Relaxed structures: Cm AlGa3N4(010) [wurtzite (11-20)] on F-43m ZnSe(110)

2 cells of AlGa3N4(010) on 5 of ZnSe(110), with [001] along [001]; the film is strained by +3.1% and −2.9% in the plane and −0.2% along its normal. The learned potential PET-MAD placed the film on the substrate, for up to three pairs of terminations. DFT then relaxed up to 6 Å on each side of the interface, with the rest of the substrate held and the rest of the film rigid, and the same atoms of each slab alone.

The strained slab of Cm AlGa3N4(010) [wurtzite (11-20)] alone (24 Al, 72 Ga and 96 N atoms), relaxed in r2SCAN+rVV10:
192
Lattice="0 5.6447 0 -19.9571 0 0 0 0 30.72" pbc="T T F"
N -14.239 5.162 6.643
N -4.261 5.162 6.643
N -16.717 3.297 6.715
N -6.738 3.297 6.715
N -19.155 5.138 6.683
N -9.177 5.138 6.683
N -11.74 3.268 6.757
N -1.761 3.268 6.757
Ga -14.906 3.442 6.889
Ga -4.928 3.442 6.889
Ga -19.905 3.462 6.888
Ga -9.926 3.461 6.888
Al -17.4 4.952 6.924
Ga -12.434 4.978 6.898
Al -7.421 4.952 6.924
Ga -2.455 4.978 6.898
Ga -19.794 0.453 8.205
Ga -14.82 0.462 8.206
Ga -9.815 0.453 8.205
Ga -4.841 0.463 8.206
Ga -17.302 2.292 8.224
Al -12.31 2.307 8.238
Ga -7.324 2.292 8.224
Al -2.332 2.307 8.238
N -16.755 0.415 8.279
N -6.777 0.415 8.28
N -11.747 0.498 8.26
N -1.768 0.498 8.26
N -19.223 2.299 8.252
N -14.191 2.299 8.252
N -9.245 2.299 8.252
N -4.213 2.299 8.252
N -16.746 3.301 9.846
N -6.767 3.3 9.846
N -19.195 5.125 9.834
N -14.246 5.133 9.828
N -9.216 5.125 9.834
N -4.268 5.133 9.828
N -11.78 3.23 9.853
N -1.802 3.23 9.853
Ga -19.815 3.268 9.854
Ga -14.811 3.264 9.857
Ga -9.836 3.268 9.854
Ga -4.833 3.264 9.857
Al -17.309 5.129 9.866
Ga -12.316 5.129 9.859
Al -7.331 5.129 9.866
Ga -2.338 5.129 9.859
Ga -19.795 0.431 11.411
N -16.766 0.417 11.423
Ga -14.824 0.44 11.41
Ga -9.817 0.431 11.411
N -6.788 0.417 11.423
Ga -4.845 0.44 11.41
N -11.753 0.489 11.42
N -1.774 0.489 11.42
N -19.234 2.295 11.417
Ga -17.307 2.311 11.416
N -14.2 2.291 11.417
Al -12.316 2.312 11.419
N -9.256 2.295 11.417
Ga -7.329 2.311 11.416
N -4.222 2.291 11.417
Al -2.338 2.312 11.419
N -11.777 3.239 12.992
N -1.798 3.239 12.992
Ga -19.813 3.263 12.991
N -16.748 3.311 12.992
Ga -14.812 3.252 12.991
Ga -9.835 3.263 12.991
N -6.77 3.311 12.992
Ga -4.833 3.252 12.991
N -19.19 5.112 12.991
Al -17.305 5.139 12.991
N -14.249 5.118 12.991
Ga -12.318 5.135 12.992
N -9.211 5.112 12.991
Al -7.327 5.139 12.991
N -4.27 5.118 12.991
Ga -2.34 5.135 12.992
Ga -19.801 0.43 14.569
N -16.766 0.416 14.569
Ga -14.824 0.44 14.569
Ga -9.822 0.43 14.569
N -6.787 0.416 14.569
Ga -4.845 0.44 14.569
N -11.759 0.489 14.57
N -1.781 0.489 14.57
N -19.238 2.296 14.569
Ga -17.308 2.313 14.57
N -14.201 2.289 14.569
Al -12.316 2.316 14.569
N -9.259 2.296 14.569
Ga -7.329 2.313 14.57
N -4.222 2.289 14.569
Al -2.337 2.316 14.569
N -11.777 3.239 16.148
N -1.798 3.239 16.148
Ga -19.813 3.263 16.147
N -16.748 3.311 16.148
Ga -14.812 3.252 16.147
Ga -9.835 3.263 16.147
N -6.77 3.311 16.148
Ga -4.833 3.252 16.147
N -19.19 5.112 16.147
Al -17.305 5.139 16.148
N -14.249 5.118 16.147
Ga -12.318 5.135 16.148
N -9.211 5.112 16.147
Al -7.327 5.139 16.148
N -4.27 5.118 16.147
Ga -2.34 5.135 16.148
Ga -19.801 0.43 17.725
N -16.766 0.416 17.726
Ga -14.824 0.44 17.725
Ga -9.822 0.43 17.725
N -6.787 0.416 17.726
Ga -4.845 0.44 17.725
N -11.759 0.489 17.726
N -1.781 0.489 17.726
N -19.238 2.296 17.725
Ga -17.308 2.313 17.726
N -14.201 2.289 17.725
Al -12.316 2.316 17.726
N -9.259 2.296 17.725
Ga -7.329 2.313 17.726
N -4.222 2.289 17.725
Al -2.337 2.316 17.726
N -11.777 3.239 19.304
N -1.798 3.239 19.304
Ga -19.813 3.263 19.303
N -16.748 3.311 19.304
Ga -14.812 3.252 19.303
Ga -9.835 3.263 19.303
N -6.77 3.311 19.304
Ga -4.833 3.252 19.303
N -19.19 5.112 19.303
Al -17.305 5.139 19.304
N -14.249 5.118 19.303
Ga -12.318 5.135 19.304
N -9.211 5.112 19.303
Al -7.327 5.139 19.304
N -4.27 5.118 19.303
Ga -2.34 5.135 19.304
Ga -19.803 0.442 20.854
N -16.772 0.408 20.875
Ga -14.826 0.45 20.858
Ga -9.825 0.442 20.854
N -6.793 0.408 20.875
Ga -4.847 0.45 20.858
N -11.761 0.482 20.879
N -1.782 0.482 20.879
N -19.241 2.312 20.894
Ga -17.308 2.306 20.856
N -14.207 2.307 20.888
Al -12.32 2.31 20.855
N -9.262 2.312 20.894
Ga -7.329 2.306 20.856
N -4.229 2.307 20.888
Al -2.342 2.31 20.855
N -11.768 3.24 22.445
N -1.789 3.24 22.445
Ga -19.813 3.289 22.511
N -16.742 3.318 22.46
Ga -14.809 3.28 22.512
Ga -9.834 3.289 22.511
N -6.764 3.318 22.46
Ga -4.83 3.28 22.512
N -19.183 5.127 22.467
Al -17.301 5.126 22.479
N -14.239 5.127 22.465
Ga -12.316 5.117 22.495
N -9.204 5.127 22.467
Al -7.322 5.126 22.479
N -4.261 5.127 22.465
Ga -2.337 5.117 22.495
Ga -19.903 0.631 23.813
Ga -9.924 0.631 23.813
Ga -14.917 0.65 23.818
Ga -4.939 0.65 23.818
Ga -17.424 2.14 23.807
Al -12.415 2.132 23.789
Ga -7.445 2.14 23.807
Al -2.437 2.132 23.789
N -16.727 0.433 23.968
N -6.748 0.433 23.968
N -11.73 0.479 24.008
N -1.751 0.479 24.008
N -14.168 2.322 24.036
N -4.19 2.322 24.036
N -19.226 2.342 24.073
N -9.247 2.342 24.073
